Relaxed structures from a DFT study of SiClI adsorbed on Si-terminated C49-TiSi2(021) (axes a < c < b)

They can include metastable forms and reference structures, such as a clean host or a free molecule. Learned potentials proposed many of the starting structures, and made any amorphous part.

A slab (ClISi61Ti30), relaxed in rev-vdW-DF2 with the first 50 atoms held:
93
Lattice="11.7086 0 0 -1.6479 11.592 0 0 0 25" pbc="T T F"
Si 1.822 2.099 6
Si 10.859 4.418 6
Si 8.188 6.736 6
Si 5.517 9.055 6
Si 2.845 11.373 6
Si 8.806 2.053 6.371
Si 6.135 4.371 6.371
Si 3.464 6.689 6.371
Si 0.793 9.008 6.371
Si 9.83 11.326 6.371
Ti 7.108 0.096 7.026
Ti 4.437 2.414 7.026
Ti 1.766 4.732 7.026
Ti -0.906 7.051 7.026
Ti 8.132 9.369 7.026
Ti 11.299 2.226 7.299
Ti 8.627 4.544 7.299
Ti 5.956 6.863 7.299
Ti 3.285 9.181 7.299
Ti 0.614 11.499 7.299
Si 9.6 0.269 7.954
Si 6.929 2.587 7.954
Si 4.258 4.906 7.954
Si 1.586 7.224 7.954
Si -1.085 9.543 7.954
Si 4.876 0.222 8.325
Si 2.205 2.541 8.325
Si -0.466 4.859 8.325
Si 8.571 7.177 8.325
Si 5.9 9.496 8.325
Si 0.732 0.844 9.162
Si 9.77 3.162 9.162
Si 7.098 5.481 9.162
Si 4.427 7.799 9.162
Si 1.756 10.117 9.162
Si 7.717 0.797 9.533
Si 5.045 3.115 9.533
Si 2.374 5.434 9.533
Si -0.297 7.752 9.533
Si 8.74 10.07 9.533
Ti 3.347 1.158 10.188
Ti 0.676 3.477 10.188
Ti 9.713 5.795 10.188
Ti 7.042 8.114 10.188
Ti 4.371 10.432 10.188
Ti 10.209 0.97 10.46
Ti 7.538 3.289 10.46
Ti 4.866 5.607 10.46
Ti 2.195 7.926 10.46
Ti -0.476 10.244 10.46
Si 5.842 1.344 11.146
Si 3.165 3.665 11.121
Si 0.504 5.959 11.146
Si 9.538 8.287 11.133
Si 6.874 10.611 11.126
Si 1.103 1.29 11.482
Si 10.167 3.634 11.501
Si 7.518 5.955 11.506
Si 4.839 8.268 11.5
Si 2.14 10.54 11.488
Si 8.684 1.936 12.32
Si 6.058 4.26 12.319
Si 3.365 6.578 12.317
Si 0.673 8.85 12.316
Si 9.708 11.2 12.323
Si 3.873 1.879 12.822
Si 10.289 6.456 12.805
Si 7.621 8.777 12.805
Si 4.997 11.086 12.819
Si 1.27 4.11 12.868
Ti 11.199 2.174 13.315
Ti 8.582 4.482 13.342
Ti 5.916 6.817 13.317
Ti 3.245 9.079 13.341
Ti 0.53 11.394 13.287
Ti 6.436 2.06 13.631
Ti 3.84 4.414 13.575
Ti 1.117 6.66 13.617
Ti 10.147 9.002 13.611
Ti 7.489 11.319 13.613
Si 2.993 11.542 14.103
Si 1.895 2.179 14.4
Si -0.572 4.764 14.363
Si 8.493 7.085 14.364
Si 5.836 9.383 14.377
Si 8.892 2.147 14.629
Si 6.246 4.538 14.629
Si 3.566 6.786 14.639
Si 0.861 9.078 14.633
Si 9.927 11.444 14.644
Si 3.347 3.39 15.794
I 5.32 1.302 16.303
Cl 2.777 3.707 17.767

A slab (ClISi61Ti30), relaxed in rev-vdW-DF2 with the first 50 atoms held:
93
Lattice="11.7086 0 0 -1.6479 11.592 0 0 0 25" pbc="T T F"
Si 1.822 2.099 6
Si 10.859 4.418 6
Si 8.188 6.736 6
Si 5.517 9.055 6
Si 2.845 11.373 6
Si 8.806 2.053 6.371
Si 6.135 4.371 6.371
Si 3.464 6.689 6.371
Si 0.793 9.008 6.371
Si 9.83 11.326 6.371
Ti 7.108 0.096 7.026
Ti 4.437 2.414 7.026
Ti 1.766 4.732 7.026
Ti -0.906 7.051 7.026
Ti 8.132 9.369 7.026
Ti 11.299 2.226 7.299
Ti 8.627 4.544 7.299
Ti 5.956 6.863 7.299
Ti 3.285 9.181 7.299
Ti 0.614 11.499 7.299
Si 9.6 0.269 7.954
Si 6.929 2.587 7.954
Si 4.258 4.906 7.954
Si 1.586 7.224 7.954
Si -1.085 9.543 7.954
Si 4.876 0.222 8.325
Si 2.205 2.541 8.325
Si -0.466 4.859 8.325
Si 8.571 7.177 8.325
Si 5.9 9.496 8.325
Si 0.732 0.844 9.162
Si 9.77 3.162 9.162
Si 7.098 5.481 9.162
Si 4.427 7.799 9.162
Si 1.756 10.117 9.162
Si 7.717 0.797 9.533
Si 5.045 3.115 9.533
Si 2.374 5.434 9.533
Si -0.297 7.752 9.533
Si 8.74 10.07 9.533
Ti 3.347 1.158 10.188
Ti 0.676 3.477 10.188
Ti 9.713 5.795 10.188
Ti 7.042 8.114 10.188
Ti 4.371 10.432 10.188
Ti 10.209 0.97 10.46
Ti 7.538 3.289 10.46
Ti 4.866 5.607 10.46
Ti 2.195 7.926 10.46
Ti -0.476 10.244 10.46
Si 5.842 1.336 11.137
Si 3.179 3.654 11.136
Si 0.499 5.98 11.136
Si 9.538 8.29 11.137
Si 6.867 10.61 11.133
Si 1.132 1.29 11.489
Si 10.155 3.621 11.489
Si 7.512 5.952 11.515
Si 4.847 8.283 11.513
Si 2.164 10.594 11.515
Si 8.693 1.939 12.318
Si 6.038 4.264 12.325
Si 3.377 6.59 12.308
Si 0.7 8.897 12.325
Si 9.733 11.198 12.318
Si 3.959 1.832 12.822
Si 1.257 4.146 12.758
Si 10.294 6.496 12.822
Si 7.621 8.777 12.816
Si 4.946 11.099 12.816
Ti 11.227 2.143 13.262
Ti 5.91 6.813 13.334
Ti 3.242 9.129 13.334
Ti 8.588 4.49 13.361
Ti 0.566 11.453 13.361
Ti 6.46 2.053 13.62
Ti 3.788 4.39 13.59
Ti 1.142 6.687 13.59
Ti 10.161 9.002 13.62
Ti 7.489 11.327 13.611
Si 2.032 2.397 14.307
Si -0.586 4.667 14.308
Si 4.792 0.127 14.369
Si 8.489 7.08 14.369
Si 5.822 9.406 14.364
Si 8.9 2.145 14.64
Si 6.214 4.469 14.64
Si 3.551 6.79 14.62
Si 0.879 9.1 14.64
Si 9.908 11.432 14.64
Si 0.821 3.644 15.948
Cl 1.862 4.841 17.317
I 11.222 2.134 17.491

A slab (ClISi61Ti30), relaxed in rev-vdW-DF2 with the first 50 atoms held:
93
Lattice="11.7086 0 0 -1.6479 11.592 0 0 0 25" pbc="T T F"
Si 1.822 2.099 6
Si 10.859 4.418 6
Si 8.188 6.736 6
Si 5.517 9.055 6
Si 2.845 11.373 6
Si 8.806 2.053 6.371
Si 6.135 4.371 6.371
Si 3.464 6.689 6.371
Si 0.793 9.008 6.371
Si 9.83 11.326 6.371
Ti 7.108 0.096 7.026
Ti 4.437 2.414 7.026
Ti 1.766 4.732 7.026
Ti -0.906 7.051 7.026
Ti 8.132 9.369 7.026
Ti 11.299 2.226 7.299
Ti 8.627 4.544 7.299
Ti 5.956 6.863 7.299
Ti 3.285 9.181 7.299
Ti 0.614 11.499 7.299
Si 9.6 0.269 7.954
Si 6.929 2.587 7.954
Si 4.258 4.906 7.954
Si 1.586 7.224 7.954
Si -1.085 9.543 7.954
Si 4.876 0.222 8.325
Si 2.205 2.541 8.325
Si -0.466 4.859 8.325
Si 8.571 7.177 8.325
Si 5.9 9.496 8.325
Si 0.732 0.844 9.162
Si 9.77 3.162 9.162
Si 7.098 5.481 9.162
Si 4.427 7.799 9.162
Si 1.756 10.117 9.162
Si 7.717 0.797 9.533
Si 5.045 3.115 9.533
Si 2.374 5.434 9.533
Si -0.297 7.752 9.533
Si 8.74 10.07 9.533
Ti 3.347 1.158 10.188
Ti 0.676 3.477 10.188
Ti 9.713 5.795 10.188
Ti 7.042 8.114 10.188
Ti 4.371 10.432 10.188
Ti 10.209 0.97 10.46
Ti 7.538 3.289 10.46
Ti 4.866 5.607 10.46
Ti 2.195 7.926 10.46
Ti -0.476 10.244 10.46
Si 5.841 1.337 11.137
Si 3.179 3.654 11.136
Si 0.499 5.98 11.136
Si 9.539 8.29 11.137
Si 6.867 10.61 11.135
Si 1.132 1.292 11.491
Si 10.157 3.621 11.491
Si 7.513 5.954 11.515
Si 4.847 8.283 11.512
Si 2.166 10.594 11.515
Si 8.694 1.937 12.319
Si 6.039 4.265 12.325
Si 3.377 6.589 12.304
Si 0.701 8.897 12.325
Si 9.732 11.199 12.319
Si 3.959 1.831 12.823
Si 1.258 4.148 12.759
Si 10.293 6.495 12.823
Si 7.621 8.778 12.815
Si 4.947 11.099 12.815
Ti 11.228 2.144 13.27
Ti 5.909 6.813 13.336
Ti 3.242 9.127 13.336
Ti 8.587 4.492 13.359
Ti 0.568 11.452 13.359
Ti 6.457 2.054 13.617
Ti 3.79 4.391 13.589
Ti 1.143 6.689 13.589
Ti 10.162 9 13.617
Ti 7.489 11.328 13.617
Si 2.033 2.402 14.308
Si -0.579 4.669 14.308
Si 4.794 0.127 14.371
Si 8.489 7.082 14.371
Si 5.823 9.407 14.365
Si 8.893 2.151 14.635
Si 6.215 4.47 14.64
Si 3.548 6.786 14.616
Si 0.879 9.101 14.64
Si 9.915 11.426 14.635
Si 0.81 3.632 15.962
Cl -0.298 2.355 17.219
I 2.03 5.037 17.648

A slab (ClISi61Ti30), relaxed in rev-vdW-DF2 with the first 50 atoms held:
93
Lattice="11.7086 0 0 -1.6479 11.592 0 0 0 25" pbc="T T F"
Si 1.822 2.099 6
Si 10.859 4.418 6
Si 8.188 6.736 6
Si 5.517 9.055 6
Si 2.845 11.373 6
Si 8.806 2.053 6.371
Si 6.135 4.371 6.371
Si 3.464 6.689 6.371
Si 0.793 9.008 6.371
Si 9.83 11.326 6.371
Ti 7.108 0.096 7.026
Ti 4.437 2.414 7.026
Ti 1.766 4.732 7.026
Ti -0.906 7.051 7.026
Ti 8.132 9.369 7.026
Ti 11.299 2.226 7.299
Ti 8.627 4.544 7.299
Ti 5.956 6.863 7.299
Ti 3.285 9.181 7.299
Ti 0.614 11.499 7.299
Si 9.6 0.269 7.954
Si 6.929 2.587 7.954
Si 4.258 4.906 7.954
Si 1.586 7.224 7.954
Si -1.085 9.543 7.954
Si 4.876 0.222 8.325
Si 2.205 2.541 8.325
Si -0.466 4.859 8.325
Si 8.571 7.177 8.325
Si 5.9 9.496 8.325
Si 0.732 0.844 9.162
Si 9.77 3.162 9.162
Si 7.098 5.481 9.162
Si 4.427 7.799 9.162
Si 1.756 10.117 9.162
Si 7.717 0.797 9.533
Si 5.045 3.115 9.533
Si 2.374 5.434 9.533
Si -0.297 7.752 9.533
Si 8.74 10.07 9.533
Ti 3.347 1.158 10.188
Ti 0.676 3.477 10.188
Ti 9.713 5.795 10.188
Ti 7.042 8.114 10.188
Ti 4.371 10.432 10.188
Ti 10.209 0.97 10.46
Ti 7.538 3.289 10.46
Ti 4.866 5.607 10.46
Ti 2.195 7.926 10.46
Ti -0.476 10.244 10.46
Si 5.843 1.34 11.127
Si 0.493 5.996 11.114
Si 9.533 8.293 11.136
Si 6.874 10.597 11.109
Si 3.171 3.645 11.153
Si 1.151 1.299 11.521
Si 10.194 3.654 11.514
Si 7.52 5.962 11.518
Si 4.844 8.285 11.517
Si 2.153 10.607 11.528
Si 8.738 1.958 12.324
Si 6.057 4.264 12.321
Si 3.371 6.594 12.322
Si 0.689 8.906 12.317
Si 9.748 11.235 12.376
Si 4.981 11.091 12.722
Si 3.98 1.797 12.841
Si 1.224 4.204 12.753
Si 10.286 6.469 12.794
Si 7.611 8.772 12.799
Ti 8.594 4.488 13.348
Ti 5.907 6.812 13.334
Ti 3.234 9.141 13.346
Ti 11.276 2.184 13.351
Ti 0.589 11.453 13.437
Ti 7.454 11.307 13.54
Ti 6.5 2.039 13.613
Ti 3.823 4.408 13.605
Ti 1.116 6.691 13.614
Ti 10.138 8.998 13.605
Si 4.943 0.051 14.343
Si 2.138 2.6 14.263
Si 5.79 9.415 14.336
Si -0.583 4.8 14.361
Si 8.482 7.07 14.35
Si 8.937 2.101 14.65
Si 6.239 4.461 14.633
Si 3.548 6.796 14.635
Si 0.838 9.073 14.634
Si 9.746 11.359 14.741
Si 0.526 1.755 15.797
I 2.597 0.286 16.566
Cl -0.139 2.539 17.612

A slab (ClISi61Ti30), relaxed in rev-vdW-DF2 with the first 50 atoms held:
93
Lattice="11.7086 0 0 -1.6479 11.592 0 0 0 25" pbc="T T F"
Si 1.822 2.099 6
Si 10.859 4.418 6
Si 8.188 6.736 6
Si 5.517 9.055 6
Si 2.845 11.373 6
Si 8.806 2.053 6.371
Si 6.135 4.371 6.371
Si 3.464 6.689 6.371
Si 0.793 9.008 6.371
Si 9.83 11.326 6.371
Ti 7.108 0.096 7.026
Ti 4.437 2.414 7.026
Ti 1.766 4.732 7.026
Ti -0.906 7.051 7.026
Ti 8.132 9.369 7.026
Ti 11.299 2.226 7.299
Ti 8.627 4.544 7.299
Ti 5.956 6.863 7.299
Ti 3.285 9.181 7.299
Ti 0.614 11.499 7.299
Si 9.6 0.269 7.954
Si 6.929 2.587 7.954
Si 4.258 4.906 7.954
Si 1.586 7.224 7.954
Si -1.085 9.543 7.954
Si 4.876 0.222 8.325
Si 2.205 2.541 8.325
Si -0.466 4.859 8.325
Si 8.571 7.177 8.325
Si 5.9 9.496 8.325
Si 0.732 0.844 9.162
Si 9.77 3.162 9.162
Si 7.098 5.481 9.162
Si 4.427 7.799 9.162
Si 1.756 10.117 9.162
Si 7.717 0.797 9.533
Si 5.045 3.115 9.533
Si 2.374 5.434 9.533
Si -0.297 7.752 9.533
Si 8.74 10.07 9.533
Ti 3.347 1.158 10.188
Ti 0.676 3.477 10.188
Ti 9.713 5.795 10.188
Ti 7.042 8.114 10.188
Ti 4.371 10.432 10.188
Ti 10.209 0.97 10.46
Ti 7.538 3.289 10.46
Ti 4.866 5.607 10.46
Ti 2.195 7.926 10.46
Ti -0.476 10.244 10.46
Si 5.845 1.339 11.129
Si 3.174 3.653 11.14
Si 0.502 5.973 11.132
Si 9.539 8.292 11.13
Si 6.864 10.611 11.144
Si 1.141 1.321 11.513
Si 10.187 3.639 11.512
Si 7.514 5.962 11.511
Si 4.843 8.272 11.514
Si 2.149 10.572 11.497
Si 8.725 1.943 12.324
Si 6.04 4.276 12.323
Si 3.37 6.573 12.322
Si 0.692 8.892 12.327
Si 9.725 11.217 12.323
Si 3.937 1.817 12.847
Si 1.248 4.147 12.802
Si 10.293 6.463 12.803
Si 7.633 8.773 12.795
Si 4.937 11.114 12.852
Ti 11.248 2.169 13.345
Ti 8.585 4.497 13.332
Ti 5.909 6.804 13.344
Ti 3.238 9.106 13.33
Ti 0.545 11.446 13.333
Ti 6.492 2.089 13.603
Ti 3.787 4.362 13.616
Ti 1.115 6.686 13.61
Ti 10.159 9.001 13.612
Ti 7.479 11.317 13.626
Si 5.825 9.351 14.326
Si 2.096 2.459 14.356
Si -0.547 4.773 14.365
Si 8.497 7.088 14.365
Si 3.023 11.581 14.365
Si 8.894 2.175 14.641
Si 6.236 4.469 14.642
Si 3.534 6.776 14.638
Si 0.874 9.101 14.646
Si 9.908 11.412 14.638
Si 5.886 1.338 15.966
Cl 4.528 2.2 17.304
I 5.594 11.42 17.445
